Relaxed structures: Hg2AsI

In Hg2AsI, every As atom was replaced by P, Sb or Bi. Each began in the structure of Hg2AsI, and the atoms and the lattice relaxed within its symmetry.

Hg2PI (P3m1), unstable to distortion according to a learned potential, relaxed in PBEsol (VASP):
{"group": "P3m1", "cell": {"a": 4.079, "c": 7.561}, "sites": [["Hg", "1a", 0, 0, 0.6199], ["Hg", "1c", "2/3", "1/3", 0.2743], ["I", "1a", 0, 0, 0.9975], ["P", "1b", "1/3", "2/3", 0.4569]]}

Hg2SbI (P3m1), held on the lattice of Hg2AsI, relaxed in PBEsol (VASP):
{"group": "P3m1", "cell": {"a": 4.167, "c": 7.691}, "sites": [["Hg", "1a", 0, 0, 0.643], ["Hg", "1c", "2/3", "1/3", 0.2499], ["I", "1a", 0, 0, 0.0009], ["Sb", "1b", "1/3", "2/3", 0.4549]]}
